Relaxed structures from a DFT study of these cases:
- S in place of one Si atom in the top plane of the Si-terminated NiSi2(111) surface
- S in place of one Si atom 1.4 Å below the Si-terminated NiSi2(111) surface
- S in place of one Si atom 3.0 Å below the Si-terminated NiSi2(111) surface
- S in place of one Si atom 4.6 Å below the Si-terminated NiSi2(111) surface

They can include metastable forms, forms that only their symmetry keeps from distorting, and reference structures, such as a clean host or a free molecule. Many lattices were held, and may come from another functional. Learned potentials proposed many of the starting structures, and made any amorphous part.

A slab (16 Ni, 1 S and 31 Si atoms), relaxed in rev-vdW-DF2 with the first 16 atoms held:
48
Lattice="7.6835 0 0 -3.8417 6.6541 0 0 0 24.5" pbc="T T F"
Si 0 2.218 5.5
Si 3.842 2.218 5.5
Si -1.921 5.545 5.5
Si 1.921 5.545 5.5
Ni 1.921 1.109 6.284
Ni 5.763 1.109 6.284
Ni 0 4.436 6.284
Ni 3.842 4.436 6.284
Si 0 0 7.068
Si 3.842 0 7.068
Si -1.921 3.327 7.068
Si 1.921 3.327 7.068
Si 1.921 1.109 8.637
Si 5.763 1.109 8.637
Si 0 4.436 8.637
Si 3.842 4.436 8.637
Ni 0 0 9.416
Ni 3.842 0.005 9.424
Ni 1.925 3.324 9.424
Ni 5.758 3.324 9.424
Si 0 2.219 10.22
Si -1.92 5.544 10.22
Si 1.92 5.544 10.22
Si 3.842 2.218 10.25
Si 3.842 0.005 11.785
Si 1.925 3.324 11.785
Si 5.758 3.324 11.785
Si 3.841 6.653 11.772
Ni 0 2.211 12.561
Ni 3.842 2.217 12.62
Ni -1.926 5.548 12.561
Ni 1.926 5.547 12.561
Si 1.916 1.105 13.366
Si 5.768 1.105 13.366
Si 0 4.435 13.352
Si 3.842 4.441 13.366
Si 0 2.272 14.928
Si -1.871 5.514 14.928
Si 1.872 5.514 14.928
Si 3.842 2.216 15.003
Ni 1.897 1.092 15.668
Ni 5.788 1.092 15.668
Ni 0 4.434 15.706
Ni 3.842 4.463 15.668
Si -1.921 3.325 16.433
Si 1.921 3.325 16.433
Si 0 6.651 16.433
S -3.841 6.652 16.517

A slab (16 Ni, 1 S and 31 Si atoms), relaxed in rev-vdW-DF2 with the first 16 atoms held:
48
Lattice="7.6835 0 0 -3.8417 6.6541 0 0 0 24.5" pbc="T T F"
Si 0 2.218 5.5
Si 3.842 2.218 5.5
Si -1.921 5.545 5.5
Si 1.921 5.545 5.5
Ni 1.921 1.109 6.284
Ni 5.763 1.109 6.284
Ni 0 4.436 6.284
Ni 3.842 4.436 6.284
Si 0 0 7.068
Si 3.842 0 7.068
Si -1.921 3.327 7.068
Si 1.921 3.327 7.068
Si 1.921 1.109 8.637
Si 5.763 1.109 8.637
Si 0 4.436 8.637
Si 3.842 4.436 8.637
Ni 0.002 0.001 9.42
Ni 3.84 0.001 9.42
Ni -1.921 3.327 9.414
Ni 1.921 3.325 9.42
Si -0.007 2.222 10.227
Si 3.849 2.222 10.227
Si -1.921 5.537 10.228
Si 1.921 5.545 10.221
Si -1.921 3.327 11.799
Si 1.921 3.34 11.791
Si 0.012 6.647 11.791
Si 3.83 6.647 11.791
Ni 1.921 5.544 12.532
Ni -0.021 2.23 12.554
Ni 3.863 2.229 12.554
Ni -1.921 5.521 12.555
Si 1.921 1.109 13.24
Si 5.763 1.046 13.419
Si 0.054 4.467 13.419
Si 3.788 4.467 13.42
Si -0.033 2.236 14.918
Si 3.875 2.236 14.918
Si -1.921 5.506 14.919
Ni 1.921 1.108 15.479
Ni 5.763 1.119 15.737
Ni -0.009 4.43 15.737
Ni 3.851 4.43 15.738
Si 0.171 0.098 16.489
Si 3.672 0.098 16.488
Si 1.921 3.129 16.488
Si -1.921 3.326 16.476
S 1.921 5.544 16.481

A slab (16 Ni, 1 S and 31 Si atoms), relaxed in rev-vdW-DF2 with the first 16 atoms held:
48
Lattice="7.6835 0 0 -3.8417 6.6541 0 0 0 24.5" pbc="T T F"
Si 0 2.218 5.5
Si 3.842 2.218 5.5
Si -1.921 5.545 5.5
Si 1.921 5.545 5.5
Ni 1.921 1.109 6.284
Ni 5.763 1.109 6.284
Ni 0 4.436 6.284
Ni 3.842 4.436 6.284
Si 0 0 7.068
Si 3.842 0 7.068
Si -1.921 3.327 7.068
Si 1.921 3.327 7.068
Si 1.921 1.109 8.637
Si 5.763 1.109 8.637
Si 0 4.436 8.637
Si 3.842 4.436 8.637
Ni -1.921 3.327 9.425
Ni 1.921 3.335 9.423
Ni 0.007 6.65 9.422
Ni 3.834 6.65 9.422
Si 0.004 2.216 10.215
Si 3.838 2.216 10.215
Si -1.921 5.549 10.215
Si 1.921 5.545 10.237
Si -1.921 3.327 11.773
Si 1.921 3.338 11.784
Si 0.009 6.649 11.784
Si 3.833 6.649 11.784
Ni 0.006 2.215 12.551
Ni 3.836 2.215 12.551
Ni 1.921 5.545 12.571
Ni -1.921 5.552 12.551
Si 1.921 1.109 13.34
Si 5.763 1.164 13.329
Si -0.047 4.409 13.329
Si 3.89 4.409 13.329
Si 0.001 2.218 14.941
Si 3.841 2.218 14.941
Si -1.921 5.546 14.941
S 1.922 5.545 15.004
Ni 1.921 1.11 15.651
Ni 5.763 1.127 15.686
Ni -0.015 4.428 15.686
Ni 3.857 4.428 15.686
Si -1.92 3.327 16.418
Si 0.064 0.037 16.457
Si 3.778 0.037 16.456
Si 1.921 3.255 16.456

A slab (16 Ni, 1 S and 31 Si atoms), relaxed in rev-vdW-DF2 with the first 16 atoms held:
48
Lattice="7.6835 0 0 -3.8417 6.6541 0 0 0 24.5" pbc="T T F"
Si 0 2.218 5.5
Si 3.842 2.218 5.5
Si -1.921 5.545 5.5
Si 1.921 5.545 5.5
Ni 1.921 1.109 6.284
Ni 5.763 1.109 6.284
Ni 0 4.436 6.284
Ni 3.842 4.436 6.284
Si 0 0 7.068
Si 3.842 0 7.068
Si -1.921 3.327 7.068
Si 1.921 3.327 7.068
Si 1.921 1.109 8.637
Si 5.763 1.109 8.637
Si 0 4.436 8.637
Si 3.842 4.436 8.637
Ni 3.84 0.001 9.407
Ni 1.923 3.326 9.397
Ni -3.84 6.653 9.398
Ni 5.757 3.33 9.453
Si 0.003 2.216 10.228
Si 1.922 5.544 10.198
Si 3.833 2.215 10.252
Si -1.923 5.554 10.252
Si 1.917 3.337 11.779
Si 0.007 6.65 11.792
Si 3.83 6.651 11.779
Si 5.748 3.335 11.866
Ni 0.007 2.213 12.529
Ni 1.921 5.544 12.481
Ni 3.811 2.204 12.575
Ni -1.924 5.578 12.575
Si 5.761 1.057 13.381
Si 0.044 4.462 13.382
Si 3.796 4.462 13.37
Si 1.903 1.119 13.455
Si -0.001 2.218 14.891
Si 3.803 2.196 14.968
Si -1.922 5.59 14.968
Ni 5.759 1.122 15.646
Ni -0.014 4.432 15.646
Ni 3.94 4.379 15.606
Ni 1.892 1.126 15.834
Si 0.049 6.626 16.293
Si -1.83 3.274 16.398
Si 1.911 3.45 16.412
Si 3.73 6.6 16.412
S 3.292 4.752 17.745

A slab (16 Ni, 1 S and 31 Si atoms), relaxed in rev-vdW-DF2 with the first 16 atoms held:
48
Lattice="7.6835 0 0 -3.8417 6.6541 0 0 0 24.5" pbc="T T F"
Si 0 2.218 5.5
Si 3.842 2.218 5.5
Si -1.921 5.545 5.5
Si 1.921 5.545 5.5
Ni 1.921 1.109 6.284
Ni 5.763 1.109 6.284
Ni 0 4.436 6.284
Ni 3.842 4.436 6.284
Si 0 0 7.068
Si 3.842 0 7.068
Si -1.921 3.327 7.068
Si 1.921 3.327 7.068
Si 1.921 1.109 8.637
Si 5.763 1.109 8.637
Si 0 4.436 8.637
Si 3.842 4.436 8.637
Ni 0 0 9.418
Ni -1.92 3.327 9.422
Ni 1.92 3.327 9.422
Ni 0 6.653 9.422
Si 0 2.215 10.241
Si 3.842 2.218 10.241
Si -1.923 5.546 10.241
Si 1.923 5.546 10.241
Si 0 0 11.777
Si 3.842 0.054 11.767
Si 1.968 3.3 11.768
Si 5.716 3.3 11.767
Ni 0 2.175 12.593
Ni 3.842 2.218 12.621
Ni -1.958 5.567 12.593
Ni 1.958 5.567 12.593
S 0 4.436 13.261
Si 1.923 1.11 13.42
Si 5.76 1.11 13.42
Si 3.842 4.433 13.42
Si 0 2.163 15.022
Si 3.842 2.218 14.994
Si -1.969 5.573 15.022
Si 1.969 5.573 15.022
Ni 1.934 1.117 15.739
Ni 5.75 1.117 15.739
Ni 0 4.436 15.674
Ni 3.842 4.422 15.739
Si -1.896 3.342 16.426
Si 1.896 3.342 16.426
Si 0 6.626 16.426
Si 0 0 16.509

A slab (16 Ni, 1 S and 31 Si atoms), relaxed in rev-vdW-DF2 with the first 16 atoms held:
48
Lattice="7.6835 0 0 -3.8417 6.6541 0 0 0 24.5" pbc="T T F"
Si 0 2.218 5.5
Si 3.842 2.218 5.5
Si -1.921 5.545 5.5
Si 1.921 5.545 5.5
Ni 1.921 1.109 6.284
Ni 5.763 1.109 6.284
Ni 0 4.436 6.284
Ni 3.842 4.436 6.284
Si 0 0 7.068
Si 3.842 0 7.068
Si -1.921 3.327 7.068
Si 1.921 3.327 7.068
Si 1.921 1.109 8.637
Si 5.763 1.109 8.637
Si 0 4.436 8.637
Si 3.842 4.436 8.637
Ni 0 0 9.406
Ni 3.842 0.011 9.412
Ni 1.931 3.321 9.412
Ni 5.753 3.321 9.412
Si 3.842 2.218 10.246
Si 0 2.268 10.199
Si -1.877 5.52 10.199
Si 1.877 5.52 10.199
S 0.001 0 11.809
Si 3.842 0.004 11.786
Si 1.925 3.325 11.785
Si 5.76 3.325 11.785
Ni 0.001 2.241 12.609
Ni 3.842 2.218 12.607
Ni -1.9 5.533 12.609
Ni 1.902 5.534 12.609
Si 1.961 1.132 13.432
Si 5.724 1.132 13.432
Si 0.001 4.436 13.373
Si 3.843 4.39 13.432
Si 0.002 2.211 14.984
Si 3.844 2.218 15
Si -1.925 5.549 14.984
Si 1.93 5.549 14.984
Ni 1.924 1.11 15.735
Ni 5.765 1.109 15.735
Ni 0.002 4.436 15.676
Ni 3.844 4.436 15.735
Si 0.003 0 16.446
Si -1.908 3.333 16.435
Si 1.913 3.334 16.435
Si 0.003 6.642 16.435
